Relaxed structures from a DFT study of one Ta atom on free-standing monolayer 1T-ZrS2 with one S vacancy in the upper face

They can include metastable forms and reference structures, such as a clean host or a free molecule. Learned potentials proposed many of the starting structures, and made any amorphous part.

A slab (S31TaZr16, net moment 3 μB), relaxed in r2SCAN+rVV10:
48
Lattice="14.7135 0 0 -7.3568 12.7423 0 0 0 17" pbc="T T F"
Ta 12.82 3.248 6.602
S 10.835 2.136 7.203
S 0.025 2.07 7.265
S 3.794 2.214 7.277
S -1.845 5.463 7.327
S 7.358 8.306 7.283
S 7.323 2.138 7.436
S 1.821 5.315 7.406
S 9.189 5.287 7.434
S -0.009 8.51 7.429
S 3.681 8.501 7.446
S -5.587 11.702 7.443
S -1.838 11.695 7.44
S 1.843 11.675 7.422
S 5.527 5.281 7.455
S -3.688 8.486 7.45
S 5.6 11.776 7.523
Zr 2.069 1.22 8.576
Zr 7.363 10.284 8.586
Zr 12.641 1.277 8.712
Zr -0.077 4.198 8.821
Zr 11.081 4.223 8.837
Zr -3.685 10.603 8.848
Zr 5.604 1.058 8.924
Zr 9.199 1.088 8.895
Zr 3.663 4.316 8.888
Zr 9.269 7.319 8.936
Zr -1.827 7.428 8.94
Zr 1.797 7.425 8.853
Zr 5.46 7.358 8.894
Zr 0.018 10.622 8.856
Zr 3.679 10.636 8.885
Zr 7.375 4.227 8.95
S 3.583 0.075 10.214
S 1.819 3.079 10.226
S 5.597 9.586 10.237
S 9.116 9.588 10.239
S 11.046 0.043 10.29
S 5.487 3.185 10.331
S 9.21 3.19 10.344
S 0.019 6.357 10.316
S 7.351 6.373 10.341
S -1.857 9.585 10.318
S 1.848 9.573 10.309
S 7.37 0.001 10.352
S -1.814 3.143 10.398
S -3.661 6.361 10.377
S 3.644 6.374 10.36

A slab (S31TaZr16, net moment 3 μB), relaxed in r2SCAN+rVV10:
48
Lattice="14.7135 0 0 -7.3568 12.7423 0 0 0 17" pbc="T T F"
Ta -0.002 4.168 6.623
S -0.002 1.913 7.169
S 3.785 2.248 7.226
S 10.925 2.248 7.226
S 7.355 2.177 7.336
S -1.882 5.352 7.333
S 1.878 5.351 7.332
S 7.355 8.3 7.251
S -1.843 11.694 7.308
S 1.838 11.694 7.308
S 5.522 5.306 7.415
S 9.188 5.306 7.415
S -3.691 8.461 7.389
S -0.002 8.467 7.369
S 3.687 8.461 7.389
S -5.591 11.729 7.378
S 5.587 11.729 7.379
Zr 7.355 10.304 8.525
Zr 2.119 1.202 8.579
Zr 12.591 1.202 8.579
Zr -0.002 10.646 8.729
Zr 5.594 1.057 8.794
Zr 9.116 1.057 8.795
Zr -3.683 10.62 8.76
Zr 3.679 10.62 8.761
Zr 7.355 4.237 8.886
Zr 3.749 4.269 8.903
Zr 10.961 4.269 8.903
Zr 5.478 7.37 8.9
Zr 9.231 7.369 8.9
Zr -1.819 7.506 8.872
Zr 1.815 7.506 8.872
Zr -0.003 4.255 9.209
S 3.637 0.032 10.174
S 11.072 0.032 10.175
S 5.595 9.625 10.186
S 9.115 9.625 10.186
S 1.929 3.016 10.301
S 12.78 3.016 10.303
S 5.521 3.158 10.319
S 9.188 3.158 10.319
S -3.667 6.371 10.325
S 3.662 6.371 10.325
S 7.355 6.37 10.337
S -1.853 9.622 10.255
S 1.849 9.622 10.255
S -0.002 12.723 10.268
S -0.002 6.513 10.377

A slab (S31TaZr16, net moment 3 μB), relaxed in r2SCAN+rVV10:
48
Lattice="14.7135 0 0 -7.3568 12.7423 0 0 0 17" pbc="T T F"
Ta -0.002 0.001 6.686
S -0.002 2.286 7.181
S -5.38 11.601 7.18
S 5.376 11.601 7.182
S 3.731 2.157 7.263
S 10.978 2.157 7.262
S 7.355 8.432 7.263
S 7.354 2.135 7.412
S -1.858 5.337 7.395
S 1.854 5.337 7.395
S 5.524 5.306 7.412
S 9.185 5.305 7.411
S -3.665 8.468 7.395
S -0.002 8.496 7.418
S 3.661 8.468 7.395
S -1.81 11.683 7.396
S 1.805 11.683 7.395
Zr 1.951 1.128 8.58
Zr 12.758 1.13 8.579
Zr 7.355 10.487 8.579
Zr 5.541 1.049 8.848
Zr 9.169 1.049 8.848
Zr -0.002 4.255 8.833
Zr 3.676 4.277 8.848
Zr 11.032 4.277 8.848
Zr 5.491 7.419 8.849
Zr 9.219 7.419 8.847
Zr -3.675 10.616 8.833
Zr 3.672 10.617 8.833
Zr 7.354 4.249 8.887
Zr -1.841 7.434 8.854
Zr 1.838 7.434 8.854
Zr -0.002 10.62 8.854
S 3.589 0.037 10.204
S 11.12 0.037 10.203
S 1.824 3.093 10.203
S 12.885 3.093 10.203
S 5.59 9.616 10.203
S 9.119 9.615 10.203
S 7.355 0.008 10.314
S 5.498 3.177 10.283
S 9.211 3.177 10.283
S -0.002 6.342 10.294
S 3.682 6.369 10.314
S 7.355 6.392 10.283
S 11.027 6.369 10.314
S -1.867 9.573 10.294
S 1.863 9.573 10.294

A slab (S31TaZr16, net moment 3 μB), relaxed in r2SCAN+rVV10:
48
Lattice="14.7135 0 0 -7.3568 12.7423 0 0 0 17" pbc="T T F"
S 9.235 5.045 6.606
S -1.63 11.711 6.607
S 5.451 11.674 6.58
S 7.429 2.037 6.745
S -3.688 8.456 6.726
S 0.015 2.046 6.767
S 11.068 2.047 6.781
S 3.721 2.055 6.758
S -1.822 5.209 6.754
S 1.876 5.243 6.753
S 5.56 5.239 6.758
S 0.056 8.463 6.755
S 3.714 8.453 6.768
S 7.433 8.525 6.832
S -5.544 11.531 6.832
S 1.882 11.622 6.781
Zr 9.215 7.061 7.858
Zr -3.386 10.72 7.859
Zr 7.082 10.733 8.085
Zr 1.899 1.008 8.155
Zr 9.244 0.989 8.241
Zr 5.627 1.052 8.242
Zr 7.382 4.09 8.242
Zr 0.041 4.171 8.163
Zr 3.704 4.188 8.204
Zr 5.555 7.341 8.156
Zr -1.797 7.364 8.152
Zr 1.887 7.369 8.163
Zr 12.875 0.962 8.263
Zr 11.112 4.088 8.25
Zr 0.136 10.565 8.252
Zr 3.725 10.601 8.263
S 10.971 6.374 9.525
S -1.913 9.543 9.526
S 1.87 3.115 9.638
S 0.01 6.32 9.61
S 3.715 6.312 9.637
S 7.487 6.338 9.558
S -3.624 12.579 9.558
S -1.786 3.103 9.699
S 5.515 3.142 9.677
S 9.229 3.148 9.698
S 1.899 9.484 9.699
S 0.01 12.665 9.699
S 5.572 9.378 9.752
S -7.213 12.717 9.752
S 3.607 12.738 9.808
Ta 5.555 11.614 10.42

A slab (S31TaZr16, net moment 3 μB), relaxed in r2SCAN+rVV10:
48
Lattice="14.7135 0 0 -7.3568 12.7423 0 0 0 17" pbc="T T F"
S -5.033 11.903 6.679
S 0.06 2.241 6.98
S 7.26 8.114 6.955
S 3.83 2.18 7.245
S 10.85 2.189 7.246
S -1.94 5.342 7.24
S 1.894 5.33 7.255
S 9.153 5.263 7.338
S 3.624 8.448 7.253
S -3.783 8.52 7.257
S -0.04 8.541 7.315
Zr 7.735 10.54 7.283
S 5.456 11.58 7.254
S -1.75 11.755 7.332
S 5.543 5.206 7.366
S 1.794 11.689 7.41
S 7.434 2.074 7.483
Zr 1.903 1.094 8.34
Zr 12.919 1.201 8.291
Zr -0.01 4.285 8.571
Zr -3.64 10.7 8.581
Zr 1.791 7.399 8.719
Zr 5.454 7.439 8.709
Zr 9.081 7.39 8.652
Zr -1.903 7.456 8.676
Zr 3.689 4.24 8.791
Zr 11.027 4.257 8.81
Zr 3.622 10.484 8.783
Zr 0.038 10.603 8.846
Zr 5.597 1.05 8.866
Zr 9.365 1.008 8.917
Zr 7.343 4.209 8.873
S 8.622 10.051 9.565
Ta 6.359 11.413 9.575
S 3.474 0.009 10.043
S 1.75 3.037 9.994
S -1.749 3.095 10.013
S -0.071 6.327 10.099
S 10.95 6.447 10.148
S -1.993 9.584 10.133
S 4.138 12.676 10.075
S 3.615 6.353 10.182
S 7.373 6.432 10.195
S 5.489 3.182 10.298
S 9.267 3.179 10.308
S 5.358 9.348 10.321
S 1.789 9.482 10.277
S 0.021 12.717 10.317

A slab (S31TaZr16, net moment 3 μB), relaxed in r2SCAN+rVV10:
48
Lattice="14.7135 0 0 -7.3568 12.7423 0 0 0 17" pbc="T T F"
Zr 8.849 9.641 6.693
S 7.196 7.875 6.795
S 5.529 11.714 6.922
S -3.681 8.517 7.126
S -5.553 12.025 7.118
S 11 2.14 7.235
S 9.167 5.088 7.201
S -0.021 8.525 7.239
S 3.646 8.49 7.214
S -1.834 11.803 7.175
S 1.801 11.76 7.213
S 7.31 2.138 7.347
S -0.005 2.275 7.301
S -1.876 5.318 7.311
S 3.646 2.19 7.365
S 5.425 5.185 7.361
S 1.837 5.311 7.357
Zr 9.107 7.214 8.516
Ta 7.106 11.177 8.49
Zr 12.815 1.215 8.603
Zr 5.511 7.388 8.606
Zr 3.617 10.623 8.56
Zr -3.618 10.781 8.587
Zr 1.817 1.167 8.738
Zr -1.916 7.503 8.678
Zr 1.783 7.472 8.713
Zr -0.029 10.648 8.669
Zr 5.487 1.104 8.813
Zr 9.186 1.065 8.76
Zr 7.309 4.189 8.839
Zr -0.046 4.317 8.786
Zr 11.006 4.283 8.771
Zr 3.624 4.29 8.905
S 8.889 9.662 9.319
S 5.686 9.785 9.852
S 7.335 6.422 10.135
S 10.967 6.401 10.113
S -1.903 9.645 10.092
S 1.881 9.644 10.104
S 3.749 12.734 10.062
S 3.607 0.019 10.196
S 12.852 3.119 10.208
S 9.189 3.165 10.221
S -0.06 6.484 10.166
S 3.689 6.487 10.18
S -0.001 12.72 10.176
S 1.752 3.188 10.286
S 5.491 3.178 10.307

A slab (S31TaZr16, net moment 3 μB), relaxed in r2SCAN+rVV10:
48
Lattice="14.7135 0 0 -7.3568 12.7423 0 0 0 17" pbc="T T F"
S 4.877 11.975 6.338
S 7.56 7.658 6.921
S 3.661 8.463 7.153
S -0.093 8.516 7.337
S -5.613 11.906 7.306
S 1.66 11.88 7.297
S 3.811 2.232 7.375
S 5.519 5.183 7.433
S 1.781 5.211 7.454
S -1.948 11.698 7.546
S 7.315 2.189 7.565
S 10.907 2.241 7.642
S 9.228 5.091 7.579
S -1.912 5.227 7.577
S -3.838 8.622 7.593
S -0.194 1.843 7.749
Ta 6.622 12.086 7.723
Zr 8.313 9.676 8.014
Zr 3.662 10.757 8.339
Zr 5.646 7.486 8.506
Zr 1.85 7.478 8.64
Zr 2.119 1.261 8.706
Zr -1.882 7.381 8.844
Zr 0.067 10.604 8.777
Zr 5.576 1.097 9.002
Zr 9.056 1.104 9.045
Zr -0.07 4.289 9.027
Zr 3.707 4.411 8.979
Zr 7.324 4.273 9.092
Zr 9.246 7.117 9.11
S 6.081 10.153 9.075
Zr 12.475 1.344 9.204
Zr -3.469 10.601 9.239
Zr 10.871 4.321 9.269
S 2.002 9.607 10.043
S 3.744 6.584 10.162
S 1.844 3.15 10.311
S 0.056 6.45 10.262
S 9.196 9.535 10.315
S 3.557 12.516 10.27
S 3.524 0.081 10.374
S 7.161 6.502 10.35
S -1.673 9.515 10.412
S -0.066 12.651 10.425
S 5.428 3.194 10.463
S 9.065 3.114 10.61
S -3.488 6.452 10.551
S -1.78 3.275 10.662

A slab (S31TaZr16, net moment 3 μB), relaxed in r2SCAN+rVV10:
48
Lattice="14.7135 0 0 -7.3568 12.7423 0 0 0 17" pbc="T T F"
S -2.039 5.442 6.518
S 0.085 1.923 6.592
S 10.832 2.177 6.556
S 2.098 5.419 6.583
S 7.336 8.293 6.742
S 5.548 11.61 6.699
S 9.118 5.333 6.812
S 3.743 8.483 6.812
S -3.778 8.55 6.819
S 0.012 8.554 6.754
S 1.808 11.701 6.815
S 7.285 2.127 6.911
S 3.723 2.214 6.944
S -1.909 11.75 6.91
S 5.483 5.275 6.961
S -5.663 11.878 7.126
Zr 0.07 4.3 7.5
Zr 12.643 1.139 7.696
Zr 7.323 10.298 8.009
Zr 11.019 4.314 8.084
Zr -1.865 7.454 8.082
Zr 1.863 7.403 8.155
Zr -0.045 10.601 8.244
Zr 3.641 10.591 8.216
Zr 9.091 1.051 8.302
Zr 9.23 7.366 8.34
Zr -3.739 10.678 8.319
Zr 1.915 1.454 8.37
Zr 7.303 4.225 8.382
Zr 5.437 7.293 8.389
Zr 5.465 1.1 8.471
Zr 3.521 4.265 8.516
S -1.672 3.074 9.393
S 11.221 0.112 9.496
S -0.045 6.248 9.509
S -3.588 6.301 9.643
S 9.313 3.193 9.657
S -1.865 9.503 9.662
S 9.078 9.538 9.686
S 1.843 9.567 9.654
S 5.569 9.649 9.651
S 3.625 -0.001 9.812
S 7.359 6.38 9.801
S 3.559 6.503 9.841
S 0.045 12.712 9.776
S 5.59 3.202 9.888
Ta 0.466 3.964 10.063
S 2.442 2.886 10.481

A slab (S31TaZr16, net moment 3 μB), relaxed in r2SCAN+rVV10:
48
Lattice="14.7135 0 0 -7.3568 12.7423 0 0 0 17" pbc="T T F"
S -2.025 5.386 6.444
S 2.102 5.348 6.51
S 0.159 1.89 6.661
S 11.053 2.06 6.731
S 0.026 8.534 6.652
S 3.792 8.516 6.708
S 1.88 11.683 6.711
S 7.309 2.078 6.819
S 5.502 5.257 6.827
S 9.178 5.351 6.762
S -3.725 8.62 6.849
S 5.659 11.544 6.835
S 7.377 8.566 6.919
S -1.935 11.645 6.897
S 3.592 2.138 6.985
Zr 0.063 4.28 7.532
Zr -1.798 7.318 7.981
Zr 1.918 7.404 7.969
Zr 12.929 0.988 8.089
Zr 11.053 4.232 8.081
Zr 0.078 10.63 8.139
Zr 9.196 1.073 8.241
Zr 7.336 4.197 8.22
Zr 5.507 7.295 8.22
Zr 3.628 10.612 8.193
Zr 5.436 1.079 8.344
Zr 9.214 7.386 8.292
Zr 3.582 4.262 8.431
Zr -3.409 10.454 8.549
Zr 1.743 1.551 8.643
Zr 7.132 10.437 8.585
S 0.059 6.272 9.422
S -1.672 3.214 9.49
S 9.288 3.192 9.613
S -3.551 6.315 9.574
S 1.845 9.494 9.568
S 3.729 12.734 9.605
S 7.369 6.345 9.701
S 3.602 6.492 9.682
S -1.641 9.393 9.731
S -5.5 9.574 9.727
S -7.345 12.731 9.666
S -3.784 12.676 9.675
S 0.052 12.69 9.655
S 5.639 3.174 9.762
S 5.373 9.47 9.84
Ta 0.524 4.005 10.1
S 2.561 3.026 10.556

A slab (S31TaZr16, net moment 3 μB), relaxed in r2SCAN+rVV10:
48
Lattice="14.7135 0 0 -7.3568 12.7423 0 0 0 17" pbc="T T F"
S 0.058 2.056 6.601
S -1.803 5.266 6.624
S 5.547 5.274 6.649
S 1.889 11.688 6.639
S 3.674 2.113 6.711
S 7.376 2.099 6.692
S 11.074 2.076 6.684
S 1.867 5.277 6.657
S 9.218 5.316 6.683
S 0.038 8.475 6.661
S 3.732 8.497 6.669
S -3.627 8.557 6.767
S 7.378 8.59 6.787
S -1.87 11.6 6.767
S 5.658 11.622 6.774
Zr 5.538 1.047 8.118
Zr 3.689 4.234 8.109
Zr 7.382 4.209 8.142
Zr 11.071 4.209 8.06
Zr -1.74 7.286 8.069
Zr 5.515 7.332 8.077
Zr 1.885 7.383 8.052
Zr 0.13 10.605 8.104
Zr 3.665 10.644 8.107
Zr 9.26 1.07 8.151
Zr 12.992 1.082 8.179
Zr 0.037 4.171 8.163
Zr 9.25 7.406 8.154
Zr 1.807 1.35 8.288
Zr -3.354 10.42 8.422
Zr 7.143 10.476 8.423
S 1.897 9.513 9.544
S -3.767 12.696 9.479
S 5.558 3.156 9.58
S 9.225 3.178 9.572
S 0.061 6.342 9.568
S -3.629 6.351 9.552
S 3.721 6.386 9.567
S 7.38 6.353 9.561
S -5.466 9.604 9.56
S 0.03 12.718 9.554
S 3.72 12.735 9.593
S 12.781 3.244 9.673
S -1.636 9.437 9.722
S 5.418 9.48 9.72
S -7.286 12.671 9.734
S 1.967 3.343 9.801
Ta 0.01 2.179 10.399

A slab (S31TaZr16, net moment 1 μB), relaxed in r2SCAN+rVV10:
48
Lattice="14.7135 0 0 -7.3568 12.7423 0 0 0 17" pbc="T T F"
S 2.061 5.365 6.713
S 5.621 5.316 6.831
S 3.782 8.506 6.844
S 3.724 2.044 6.91
S 7.388 2.101 6.897
S 0.02 8.468 6.86
S 1.877 11.68 6.871
S 11.054 2.096 7.009
S -1.852 5.214 6.955
S 9.242 5.34 6.976
S -1.916 11.579 7.012
S -3.64 8.569 7.057
S 7.436 8.627 7.066
S 5.652 11.624 7.082
S -0.012 2.057 7.56
Zr 0.237 4.514 8.1
Zr 3.8 4.268 8.27
Zr -1.753 7.344 8.343
Zr 5.554 7.354 8.327
Zr 1.962 7.499 8.255
Zr 0.105 10.573 8.307
Zr 3.628 10.596 8.343
Zr 5.631 1.005 8.356
Zr 9.137 1.014 8.403
Zr 7.359 4.216 8.391
Zr 10.942 4.228 8.453
Zr 9.244 7.417 8.483
Zr 12.609 0.908 8.554
Zr 2.157 1.244 8.633
Zr -3.353 10.424 8.733
Zr 7.158 10.465 8.735
S 5.548 3.172 9.801
S 0.12 6.338 9.767
S 3.727 6.371 9.752
S 7.363 6.355 9.846
S 1.861 9.482 9.807
S 9.123 3.154 9.851
S 2 3.367 9.925
S -3.605 6.355 9.872
S -5.462 9.619 9.902
S -3.567 12.673 9.931
S 0.016 12.675 9.855
S -1.611 9.412 9.983
S 5.402 9.459 9.983
S 3.513 12.59 9.962
S -7.202 12.715 9.987
Ta -0.145 2.338 10.07
S 12.407 3.058 10.287

A slab (S31TaZr16, net moment 3 μB), relaxed in r2SCAN+rVV10:
48
Lattice="14.7135 0 0 -7.3568 12.7423 0 0 0 17" pbc="T T F"
S -0.225 2.212 6.537
S 10.923 2.101 6.748
S -2.004 5.331 6.665
S 1.864 5.337 6.718
S -0.022 8.515 6.793
S 3.72 8.464 6.786
S 1.819 11.668 6.817
S 5.521 5.231 6.858
S 9.071 5.343 6.905
S 7.371 8.563 6.937
S 5.625 11.597 6.869
S 7.321 2.042 7.018
S -3.71 8.655 7.063
S -1.947 11.606 7.168
S 3.541 1.762 7.669
Zr 12.724 1.084 8.123
Zr -0.059 4.289 8.138
Ta 1.285 1.723 8.238
Zr 10.984 4.249 8.213
Zr -1.795 7.29 8.186
Zr 1.817 7.386 8.169
Zr 3.634 10.577 8.193
Zr 3.593 4.335 8.327
Zr 5.474 7.3 8.258
Zr 0.127 10.557 8.32
Zr 9.206 1.045 8.369
Zr 7.28 4.171 8.413
Zr 9.193 7.385 8.382
Zr 7.126 10.421 8.533
Zr 5.779 0.862 8.692
Zr -3.353 10.406 8.866
S 0.203 0.102 9.495
S 12.808 3.16 9.604
S 11.058 6.316 9.725
S 0.003 6.403 9.661
S 1.924 9.475 9.704
S 3.774 12.686 9.689
S 9.234 3.163 9.772
S 3.627 6.405 9.755
S 7.305 6.38 9.792
S 5.391 9.478 9.842
S 9.134 9.628 9.83
S 5.496 3.219 9.936
S 1.581 3.475 9.897
S -1.572 9.305 9.957
S 0.285 12.574 9.987
Zr 3.441 1.89 10.301
S -3.148 12.338 10.463

A slab (S31TaZr16, net moment 3 μB), relaxed in r2SCAN+rVV10:
48
Lattice="14.7135 0 0 -7.3568 12.7423 0 0 0 17" pbc="T T F"
S -0.553 2.066 5.956
S 5.521 11.53 6.842
S 10.853 2.32 7.013
S 3.647 8.302 7.096
S 1.719 11.657 7.051
S 7.414 8.403 7.151
S 7.246 2.109 7.344
S 5.455 5.112 7.331
S -0.026 8.397 7.251
Ta 1.207 2.408 7.4
S 9.193 5.348 7.36
S 1.701 4.851 7.516
S -1.671 5.19 7.543
S -3.607 8.6 7.509
S -1.989 11.665 7.514
S 3.569 1.939 7.799
Zr 12.89 1.154 7.941
Zr 3.633 10.602 8.323
Zr 7.159 10.453 8.429
Zr 9.245 1.058 8.589
Zr 5.46 7.286 8.617
Zr 0.096 10.567 8.646
S 0.516 0.326 8.745
Zr 11.029 4.235 8.748
Zr 1.85 7.333 8.658
Zr 7.34 4.23 8.821
Zr -1.765 7.332 8.772
Zr 9.213 7.423 8.802
Zr 5.646 1.044 9.002
Zr 3.737 4.246 9.082
Zr -3.369 10.498 9.196
Zr 0.023 4.209 9.403
S 3.873 12.709 9.699
S 5.493 9.63 9.927
Zr 2.321 1.466 9.969
S 12.817 2.791 10.013
S 1.991 9.546 9.971
S 9.042 9.81 9.999
S 9.253 3.074 10.151
S 11.029 6.338 10.231
S 7.328 6.432 10.178
S 3.713 6.548 10.226
S 0.232 12.637 10.171
S 0.096 6.558 10.346
S 5.699 3.211 10.444
S -1.589 9.456 10.384
S -3.308 12.6 10.722
S 1.963 3.616 11.044

A slab (S31TaZr16, net moment 3 μB), relaxed in r2SCAN+rVV10:
48
Lattice="14.7135 0 0 -7.3568 12.7423 0 0 0 17" pbc="T T F"
S 11.026 2.178 6.723
S -0.117 2.311 6.681
S 0.01 8.477 6.701
S 3.788 8.481 6.692
S 1.899 11.684 6.682
S 1.895 5.229 6.806
S -1.862 5.307 6.818
S 7.242 2.076 6.866
S 5.471 5.212 6.852
S 9.164 5.332 6.901
S 6.017 11.726 6.924
S -3.729 8.623 7.005
S 7.486 8.564 6.986
S -2.005 11.651 6.954
Ta 0.882 0.246 7.424
S 3.142 1.607 7.435
Zr 1.864 7.452 8.128
Zr 0.118 10.611 8.133
Zr 3.886 10.653 8.082
Zr 9.274 1.056 8.153
Zr 12.86 1.175 8.218
Zr -1.789 7.422 8.208
Zr 5.548 7.403 8.188
Zr -0.023 4.219 8.29
Zr 7.331 4.203 8.322
Zr 11.027 4.26 8.28
Zr 5.593 0.959 8.417
Zr 3.602 4.271 8.35
Zr 9.224 7.375 8.427
Zr 7.439 10.458 8.708
Zr -3.579 10.569 8.656
S 1.955 9.587 9.517
S 0.064 6.453 9.633
S 3.672 12.713 9.59
S -0.021 0.078 9.747
Zr 2.256 1.12 9.717
S 5.452 3.14 9.742
S 9.196 3.12 9.683
S -1.854 3.212 9.746
S -3.585 6.331 9.742
S 3.674 6.399 9.663
S 0.128 12.647 9.667
S 7.296 6.317 9.757
S -1.652 9.481 9.753
S 5.371 9.47 9.753
S 1.782 3.546 10.047
S -5.42 9.417 10.018
S -3.154 12.5 10.319

A slab (S31TaZr16, net moment 3 μB), relaxed in r2SCAN+rVV10:
48
Lattice="14.7135 0 0 -7.3568 12.7423 0 0 0 17" pbc="T T F"
S 10.556 2.32 6.577
S 0.447 2.138 6.728
S -1.829 5.228 6.845
S 2.03 5.342 6.931
S 9.047 5.419 7.026
S 0.087 8.492 6.984
S 5.597 5.307 7.127
S 2.019 11.643 7.11
Zr 12.794 1.536 7.174
S 3.7 2.045 7.203
S 7.344 2.097 7.152
S 3.819 8.532 7.188
S -3.698 8.602 7.181
S -1.859 11.585 7.199
S 7.373 8.656 7.338
S 5.75 11.813 7.662
Zr 10.905 4.323 8.22
Zr 0.149 4.368 8.177
Zr -1.741 7.313 8.355
Zr 9.338 1.042 8.5
Zr 3.783 4.261 8.539
Zr 1.896 7.451 8.481
Zr 0.125 10.595 8.497
Zr 5.608 1.002 8.588
Zr 7.36 4.188 8.631
Zr 9.227 7.406 8.617
Zr 1.81 1.307 8.692
Zr 5.517 7.313 8.691
Zr 3.625 10.554 8.716
Zr -3.352 10.409 8.877
Zr 7.21 10.324 9.145
S 12.872 2.872 9.379
Ta 12.807 0.517 9.676
S 0.047 6.25 9.82
S 9.356 3.193 9.891
S -3.565 6.251 9.869
S -3.755 12.684 9.907
S 5.539 3.16 10.049
S 1.735 3.305 9.977
S 3.624 6.315 10.042
S 1.812 9.442 10.044
S 0.065 12.688 9.987
S 7.418 6.309 10.086
S -1.608 9.359 10.085
S -5.385 9.503 10.167
S -7.072 12.617 10.33
S 5.365 9.402 10.365
S 3.366 12.554 10.423

A slab (S31TaZr16, net moment 3 μB), relaxed in r2SCAN+rVV10:
48
Lattice="14.7135 0 0 -7.3568 12.7423 0 0 0 17" pbc="T T F"
S 5.495 11.655 6.549
S 0.267 2.096 6.642
S 11.004 2.237 6.647
S 1.913 5.281 6.615
S -1.867 5.368 6.645
S 3.769 8.371 6.612
S -0.059 8.5 6.622
S 1.737 11.827 6.581
S 3.708 2.093 6.837
S 5.617 5.378 6.804
S 7.385 2.206 6.863
S 9.23 5.492 6.927
S -2.024 11.657 6.949
S -3.739 8.697 7.04
Zr 12.947 1.131 7.821
S 7.362 9.137 7.912
Zr 3.479 10.5 7.898
Zr -0.031 4.282 7.992
Zr 1.831 7.408 7.987
Zr 0.075 10.62 8.031
Zr 3.789 4.316 8.124
Zr -1.785 7.386 8.146
Zr 9.275 1.07 8.167
Zr 11.047 4.252 8.212
Zr 5.602 1.077 8.305
Zr 7.412 4.36 8.324
Zr 1.918 1.349 8.438
Zr 5.425 7.444 8.359
Zr 9.372 7.474 8.583
Zr -3.388 10.481 8.794
Ta 6.124 11.019 8.798
S 3.989 12.582 9.405
S -1.736 3.161 9.478
S 0.066 6.321 9.516
S 1.753 9.496 9.488
S 0.062 0.064 9.554
S 3.551 6.343 9.644
S 0.121 12.71 9.619
S 9.303 3.148 9.672
S 5.514 3.236 9.696
S 1.837 3.371 9.67
S 3.654 0.071 9.766
S -3.469 6.299 9.778
S -1.517 9.442 9.807
S 7.329 6.391 9.869
S 4.895 9.403 10.095
S -5.005 9.432 10.38
Zr 7.341 8.799 10.451

A slab (S31TaZr16, net moment 3 μB), relaxed in r2SCAN+rVV10:
48
Lattice="14.7135 0 0 -7.3568 12.7423 0 0 0 17" pbc="T T F"
S 3.948 2.279 6.895
S 10.761 2.279 6.896
S -5.471 11.531 6.881
S 5.466 11.532 6.882
S 7.355 2.178 7.122
S -1.821 5.346 7.146
S 1.816 5.346 7.145
S -3.688 8.435 7.135
S 3.683 8.435 7.134
S -0.003 8.471 7.143
S 7.355 8.478 7.136
S -1.81 11.708 7.087
S 1.804 11.708 7.086
S 5.55 5.381 7.16
S 9.16 5.381 7.161
S -0.002 2.105 7.331
Zr 2.149 0.974 7.984
Zr 12.56 0.975 7.987
Zr 7.355 10.607 8.401
Zr 3.678 4.263 8.516
Zr 11.032 4.261 8.518
Zr -3.627 10.578 8.48
Zr -0.002 10.619 8.504
Zr 3.622 10.579 8.479
Zr 5.578 1.107 8.572
Zr 9.131 1.107 8.573
Zr 7.355 4.297 8.621
Zr -1.839 7.42 8.602
Zr 1.835 7.421 8.601
Zr -0.002 4.314 8.676
Zr 5.505 7.441 8.657
Zr 9.204 7.44 8.658
S 3.547 0.041 9.832
S 11.161 0.04 9.834
Ta -0.001 1.585 9.805
S 1.929 3.012 9.901
S 12.782 3.01 9.902
S -5.561 9.706 9.943
S 5.556 9.705 9.942
S 7.354 0.002 10.018
S 5.506 3.195 10.016
S 9.203 3.195 10.017
S -1.853 9.608 9.984
S 1.849 9.607 9.984
S -3.672 6.367 10.057
S -0.002 6.396 10.119
S 3.668 6.367 10.056
S 7.354 6.398 10.097

A slab (S31TaZr16, net moment 3 μB), relaxed in r2SCAN+rVV10:
48
Lattice="14.7135 0 0 -7.3568 12.7423 0 0 0 17" pbc="T T F"
S -5.411 11.614 6.642
S -0.069 2.123 7.001
S 3.825 2.185 7.025
S 7.372 8.331 7.024
S 5.48 11.732 7.003
S 10.901 2.195 7.099
S -3.664 8.429 7.084
S -1.779 11.694 7.086
S 7.374 2.14 7.207
S -1.889 5.29 7.172
S 1.858 5.301 7.154
S 5.52 5.303 7.202
S 9.186 5.278 7.205
S 0.019 8.48 7.157
S 3.691 8.476 7.155
S 1.826 11.726 7.174
Zr 1.868 0.973 8.12
Zr 7.447 10.632 8.121
Zr 12.686 1.166 8.32
Zr -3.756 10.658 8.415
Zr 0.01 4.239 8.542
Zr 3.688 10.607 8.544
Zr 5.464 1.041 8.562
Zr 3.679 4.211 8.621
Zr 1.853 7.421 8.621
Zr 5.547 7.446 8.621
Zr -1.854 7.466 8.556
Zr 9.183 7.483 8.559
Zr -0.04 10.608 8.559
Zr 9.105 1.044 8.689
Zr 7.337 4.254 8.676
Zr 11 4.328 8.688
S 3.572 0.038 9.946
S 1.779 2.955 9.866
S 9.107 9.621 9.946
S 5.683 9.717 9.868
S 11.143 0.026 9.961
S 12.902 3.073 9.96
S -0.005 6.33 10.004
S 3.688 6.361 10.047
S -1.929 9.603 9.972
S 1.868 9.574 10.005
S 5.481 3.157 10.076
S 9.19 3.185 10.11
S -3.672 6.417 10.066
S 7.36 6.41 10.075
S -0.041 12.707 10.069
Ta -5.944 11.921 10.358
